Relaxed surfaces of ZrTi2O6 (P1)

Miller indices refer to the conventional cell with roughly a = 4.7 Å, b = 5.7 Å, c = 15.2 Å, alpha = 90.0°, beta = 89.1°, gamma = 89.9°. A slab's termination, or an adsorbate's site, needn't be the most stable one. Unless it was free, the lattice is the bulk crystal's, which may come from another functional.

A (010) slab with H added as an adsorbate (1 H, 96 O, 32 Ti and 16 Zr atoms, net moment 1 μB), relaxed in RPBE with the first 90 atoms held:
145
Lattice="9.5156 0 0 -0.2013 15.2392 0 0 0 25.1811" pbc="T T F"
O 3.517 8.715 6.212
O 8.275 8.715 6.212
O 1.172 11.789 6.243
O 5.93 11.789 6.243
O 1.278 1.577 6.281
O 6.036 1.577 6.281
O 3.515 3.598 6.335
O 8.273 3.598 6.335
O 0.964 6.368 6.292
O 5.722 6.368 6.292
O 3.455 13.754 6.278
O 8.213 13.754 6.278
Zr -0.085 10.249 6.836
Zr 4.672 10.249 6.836
Zr 0.087 0.076 6.945
Zr 4.845 0.076 6.945
Ti 4.668 4.997 6.96
Ti 9.425 4.997 6.96
Ti 2.319 12.748 7.323
Ti 7.077 12.748 7.323
Ti 2.369 2.604 7.399
Ti 7.127 2.604 7.399
Zr 2.287 7.558 7.365
Zr 7.044 7.558 7.365
O 3.477 1.046 7.94
O 8.235 1.046 7.94
O 1.133 4.072 7.937
O 5.891 4.072 7.937
O 3.385 5.912 7.911
O 8.143 5.912 7.911
O 1.253 9.289 7.912
O 6.011 9.289 7.912
O 3.316 11.158 7.889
O 8.074 11.158 7.889
O 1.259 14.275 7.901
O 6.017 14.275 7.901
O 1.29 1.535 9.135
O 6.048 1.535 9.135
O 3.237 3.454 9.191
O 7.995 3.454 9.191
O 1.185 6.727 9.238
O 5.943 6.727 9.238
O 3.45 8.479 9.212
O 8.208 8.479 9.212
O 1.161 11.81 9.228
O 5.919 11.81 9.228
O 3.413 13.596 9.17
O 8.171 13.596 9.17
Ti 2.23 10.2 9.527
Ti 6.988 10.2 9.527
Ti 2.17 15.212 9.522
Ti 6.928 15.212 9.522
Ti 2.266 5.101 9.594
Ti 7.024 5.101 9.594
Zr 4.688 2.533 10.291
Zr 9.445 2.533 10.291
Ti 4.609 7.582 10.348
Ti 9.367 7.582 10.348
Ti -0.159 12.708 10.274
Ti 4.598 12.708 10.274
O 3.589 11.047 10.626
O 8.346 11.047 10.626
O 3.629 0.766 10.718
O 8.387 0.766 10.718
O 1.002 4.279 10.722
O 5.76 4.279 10.722
O 3.519 5.963 10.667
O 8.277 5.963 10.667
O 1.075 9.264 10.667
O 5.832 9.264 10.667
O 0.943 14.36 10.657
O 5.701 14.36 10.657
O 1.118 1.728 12.041
O 5.876 1.728 12.041
O 3.662 8.438 11.959
O 8.419 8.438 11.959
O 1.058 11.909 12.026
O 5.816 11.909 12.026
O 3.555 13.442 12.02
O 8.313 13.442 12.02
O 3.591 3.382 12.076
O 8.349 3.382 12.076
O 0.891 6.652 12.05
O 5.649 6.652 12.05
Zr -0.067 10.19 12.375
Zr 4.691 10.19 12.375
Ti -0.042 5.023 12.457
Ti 4.716 5.023 12.457
Zr -0.144 15.204 12.46
Zr 4.614 15.204 12.46
Zr 7.006 7.623 13.148
Ti 7.128 2.529 13.206
Ti 2.338 2.584 13.224
Zr 2.276 7.611 13.216
Ti 7.063 12.627 13.19
Ti 2.278 12.688 13.16
O 8.227 0.99 13.604
O 5.886 4.156 13.609
O 3.435 5.832 13.617
O 1.198 9.233 13.584
O 6.068 9.323 13.645
O 3.421 11.165 13.615
O 1.249 14.275 13.604
O 3.635 1.174 13.731
O 8.19 11.117 13.7
O 5.85 14.095 13.702
O 0.944 3.931 13.787
O 8.323 6.061 13.796
O 1.309 1.434 14.822
O 6.13 1.447 14.8
O 8.222 13.718 14.792
O 3.379 13.811 14.793
O 3.242 3.519 14.887
O 7.923 3.491 14.857
O 5.903 6.656 14.913
O 3.534 8.684 14.886
O 1.322 11.775 14.868
O 6.094 11.754 14.88
O 8.182 8.458 15.04
O 1.278 6.657 15.05
Ti 7.428 0.128 15.386
Ti 6.651 4.809 15.444
Ti 8.955 6.838 15.386
Ti 7.111 10.161 15.435
Ti 2.024 15.026 15.45
Ti 2.504 5.219 15.545
Ti 2.738 10.555 15.488
Ti 4.952 13.083 15.511
Zr 4.472 2.153 15.631
Zr 0.145 2.82 15.622
Ti -0.139 12.575 15.68
Ti 4.746 7.736 15.854
O 3.849 11.656 16.333
O 8.478 1.174 16.378
O 5.592 3.787 16.433
O 5.901 9.134 16.443
O 8.304 11.216 16.429
O 5.957 14.31 16.405
O 1.278 4.229 16.55
O 7.988 5.737 16.468
O 3.65 6.298 16.511
O 0.903 13.95 16.456
O 3.344 0.785 16.551
O 1.83 9.756 16.898
H 1.902 10.069 17.813

A (010) slab with H added as an adsorbate (1 H, 96 O, 32 Ti and 16 Zr atoms, net moment 0.9 μB), relaxed in RPBE with the first 90 atoms held:
145
Lattice="9.5156 0 0 -0.2013 15.2392 0 0 0 25.1811" pbc="T T F"
O 3.478 0.922 6.22
O 8.235 0.922 6.22
O 1.185 4.045 6.219
O 5.943 4.045 6.219
O 3.528 6.162 6.263
O 8.286 6.162 6.263
O 1.113 9.048 6.283
O 5.87 9.048 6.283
O 3.446 11.218 6.309
O 8.204 11.218 6.309
O 1.011 14.053 6.29
O 5.769 14.053 6.29
Zr 4.691 2.449 6.838
Zr 9.449 2.449 6.838
Ti -0.067 7.603 6.818
Ti 4.69 7.603 6.818
Ti -0.155 12.618 6.896
Ti 4.603 12.618 6.896
Ti 2.322 5.071 7.239
Ti 7.08 5.071 7.239
Ti 2.247 10.138 7.321
Ti 7.004 10.138 7.321
Ti 2.162 15.105 7.305
Ti 6.919 15.105 7.305
O 1.196 6.648 7.745
O 5.954 6.648 7.745
O 1.27 1.455 7.842
O 6.028 1.455 7.842
O 3.312 3.468 7.792
O 8.07 3.468 7.792
O 3.466 8.534 7.782
O 8.223 8.534 7.782
O 1.131 11.701 7.8
O 5.889 11.701 7.8
O 3.409 13.627 7.841
O 8.167 13.627 7.841
O 3.457 0.967 9.067
O 8.215 0.967 9.067
O 1.144 4.151 9.102
O 5.902 4.151 9.102
O 3.407 5.809 9.106
O 8.164 5.809 9.106
O 1.291 9.308 9.054
O 6.048 9.308 9.054
O 3.302 11.054 9.089
O 8.059 11.054 9.089
O 1.293 14.278 9.091
O 6.051 14.278 9.091
Ti 2.371 2.541 9.451
Ti 7.128 2.541 9.451
Zr 2.308 7.539 9.474
Zr 7.066 7.539 9.474
Ti 2.3 12.657 9.502
Ti 7.058 12.657 9.502
Ti -0.042 5.023 10.224
Ti 4.716 5.023 10.224
Zr -0.144 15.204 10.221
Zr 4.614 15.204 10.221
Zr -0.067 10.19 10.306
Zr 4.691 10.19 10.306
O 1.118 1.728 10.64
O 5.876 1.728 10.64
O 3.591 3.382 10.606
O 8.349 3.382 10.606
O 0.891 6.652 10.631
O 5.649 6.652 10.631
O 3.662 8.438 10.722
O 8.419 8.438 10.722
O 1.058 11.909 10.655
O 5.816 11.909 10.655
O 3.555 13.442 10.662
O 8.313 13.442 10.662
O 3.629 0.766 11.963
O 8.387 0.766 11.963
O 1.002 4.279 11.959
O 5.76 4.279 11.959
O 3.519 5.963 12.014
O 8.277 5.963 12.014
O 1.075 9.264 12.014
O 5.832 9.264 12.014
O 0.943 14.36 12.025
O 5.701 14.36 12.025
O 3.589 11.047 12.055
O 8.346 11.047 12.055
Ti 4.609 7.582 12.333
Ti 9.367 7.582 12.333
Zr 4.688 2.533 12.39
Zr 9.445 2.533 12.39
Ti -0.159 12.708 12.407
Ti 4.598 12.708 12.407
Ti 2.302 10.232 13.035
Ti 7.068 5.075 13.081
Ti 2.209 5.202 13.06
Ti 6.958 15.151 13.128
Ti 7.022 10.183 13.168
Ti 2.207 15.161 13.15
O 1.033 6.676 13.329
O 5.941 1.392 13.528
O 8.06 3.545 13.458
O 5.812 6.708 13.5
O 1.118 11.703 13.466
O 3.296 3.564 13.633
O 3.444 8.504 13.588
O 5.706 11.597 13.6
O 8.235 13.621 13.564
O 3.554 13.711 13.588
O 1.135 1.347 13.675
O 8.479 8.652 13.722
O 3.326 0.871 14.749
O 8.034 0.92 14.717
O 5.718 3.761 14.733
O 6.096 9.207 14.679
O 6.05 14.096 14.74
O 2.894 5.816 14.835
O 3.057 10.855 14.786
O 8.003 11.1 14.801
O 1.249 14.056 14.765
O 0.885 3.776 14.861
O 7.797 5.766 14.934
Ti 6.617 2.115 15.331
Ti 2.149 2.404 15.319
Ti 4.25 4.618 15.43
Ti 1.882 12.295 15.387
Ti 7.264 12.75 15.425
Zr 6.576 7.334 15.484
Zr 3.06 7.769 15.477
Zr 4.315 14.684 15.535
Zr 0.076 0.005 15.563
Zr 9.124 9.556 15.635
Zr 4.918 10.573 15.582
O 1.304 8.492 15.725
Ti 8.901 4.42 15.762
O 5.014 6.234 16.219
O 0.764 11.287 16.315
O 5.616 1.052 16.357
O 7.848 3.108 16.384
O 3.334 3.408 16.396
O 3.274 13.163 16.361
O 1.178 1.399 16.489
O 6.034 11.946 16.522
O 8.36 13.776 16.458
O 7.878 8.402 16.616
O 4.267 8.957 16.563
O 0.05 5.265 17.245
H 9.318 5.067 18.161

A (010) slab (96 O, 32 Ti and 16 Zr atoms), relaxed in RPBE with the first 90 atoms held:
144
Lattice="9.5156 0 0 -0.2013 15.2392 0 0 0 25.1811" pbc="T T F"
O 3.517 8.715 6.212
O 8.275 8.715 6.212
O 1.172 11.789 6.243
O 5.93 11.789 6.243
O 1.278 1.577 6.281
O 6.036 1.577 6.281
O 3.515 3.598 6.335
O 8.273 3.598 6.335
O 0.964 6.368 6.292
O 5.722 6.368 6.292
O 3.455 13.754 6.278
O 8.213 13.754 6.278
Zr -0.085 10.249 6.836
Zr 4.672 10.249 6.836
Zr 0.087 0.076 6.945
Zr 4.845 0.076 6.945
Ti 4.668 4.997 6.96
Ti 9.425 4.997 6.96
Ti 2.319 12.748 7.323
Ti 7.077 12.748 7.323
Ti 2.369 2.604 7.399
Ti 7.127 2.604 7.399
Zr 2.287 7.558 7.365
Zr 7.044 7.558 7.365
O 3.477 1.046 7.94
O 8.235 1.046 7.94
O 1.133 4.072 7.937
O 5.891 4.072 7.937
O 3.385 5.912 7.911
O 8.143 5.912 7.911
O 1.253 9.289 7.912
O 6.011 9.289 7.912
O 3.316 11.158 7.889
O 8.074 11.158 7.889
O 1.259 14.275 7.901
O 6.017 14.275 7.901
O 1.29 1.535 9.135
O 6.048 1.535 9.135
O 3.237 3.454 9.191
O 7.995 3.454 9.191
O 1.185 6.727 9.238
O 5.943 6.727 9.238
O 3.45 8.479 9.212
O 8.208 8.479 9.212
O 1.161 11.81 9.228
O 5.919 11.81 9.228
O 3.413 13.596 9.17
O 8.171 13.596 9.17
Ti 2.23 10.2 9.527
Ti 6.988 10.2 9.527
Ti 2.17 15.212 9.522
Ti 6.928 15.212 9.522
Ti 2.266 5.101 9.594
Ti 7.024 5.101 9.594
Zr 4.688 2.533 10.291
Zr 9.445 2.533 10.291
Ti 4.609 7.582 10.348
Ti 9.367 7.582 10.348
Ti -0.159 12.708 10.274
Ti 4.598 12.708 10.274
O 3.589 11.047 10.626
O 8.346 11.047 10.626
O 3.629 0.766 10.718
O 8.387 0.766 10.718
O 1.002 4.279 10.722
O 5.76 4.279 10.722
O 3.519 5.963 10.667
O 8.277 5.963 10.667
O 1.075 9.264 10.667
O 5.832 9.264 10.667
O 0.943 14.36 10.657
O 5.701 14.36 10.657
O 1.118 1.728 12.041
O 5.876 1.728 12.041
O 3.662 8.438 11.959
O 8.419 8.438 11.959
O 1.058 11.909 12.026
O 5.816 11.909 12.026
O 3.555 13.442 12.02
O 8.313 13.442 12.02
O 3.591 3.382 12.076
O 8.349 3.382 12.076
O 0.891 6.652 12.05
O 5.649 6.652 12.05
Zr -0.067 10.19 12.375
Zr 4.691 10.19 12.375
Ti -0.042 5.023 12.457
Ti 4.716 5.023 12.457
Zr -0.144 15.204 12.46
Zr 4.614 15.204 12.46
Ti 2.415 2.45 13.194
Ti 7.088 2.616 13.223
Zr 2.375 7.513 13.242
Zr 7.054 7.531 13.211
Ti 7.057 12.645 13.172
Ti 2.286 12.667 13.192
O 3.473 5.819 13.54
O 3.503 1.017 13.633
O 1.062 4.007 13.635
O 5.827 4.072 13.628
O 8.274 5.815 13.576
O 5.989 9.215 13.622
O 1.281 9.263 13.647
O 8.121 11.086 13.6
O 1.209 14.237 13.596
O 5.995 14.24 13.595
O 8.363 1.158 13.729
O 3.458 11.193 13.688
O 1.317 1.373 14.845
O 5.984 1.361 14.84
O 1.174 11.702 14.839
O 5.996 11.686 14.822
O 3.347 13.647 14.811
O 8.106 13.643 14.816
O 7.907 3.469 14.912
O 3.385 8.54 14.936
O 8.283 8.514 14.874
O 3.195 3.474 14.955
O 6.051 6.634 14.976
O 1.263 6.503 15.068
Ti 1.73 4.632 15.26
Ti 2.19 9.978 15.386
Ti 7.227 10.286 15.385
Ti 6.686 14.879 15.443
Ti 2.205 15.127 15.446
Zr 9.117 2.034 15.612
Ti 6.997 5.092 15.587
Ti 4.468 12.393 15.604
Ti -0.066 12.705 15.717
Zr 4.696 2.46 15.815
Ti -0.092 7.543 15.889
Ti 4.963 7.938 15.98
O 0.767 3.713 16.391
O 1.039 8.978 16.449
O 3.419 11.107 16.381
O 8.39 11.361 16.42
O 5.571 13.829 16.391
O 1.034 14.11 16.436
O 8.02 0.666 16.537
O 3.536 0.946 16.495
O 5.84 4.032 16.547
O 8.29 6.156 16.498
O 6.172 9.378 16.484
O 4.383 7.136 17.289
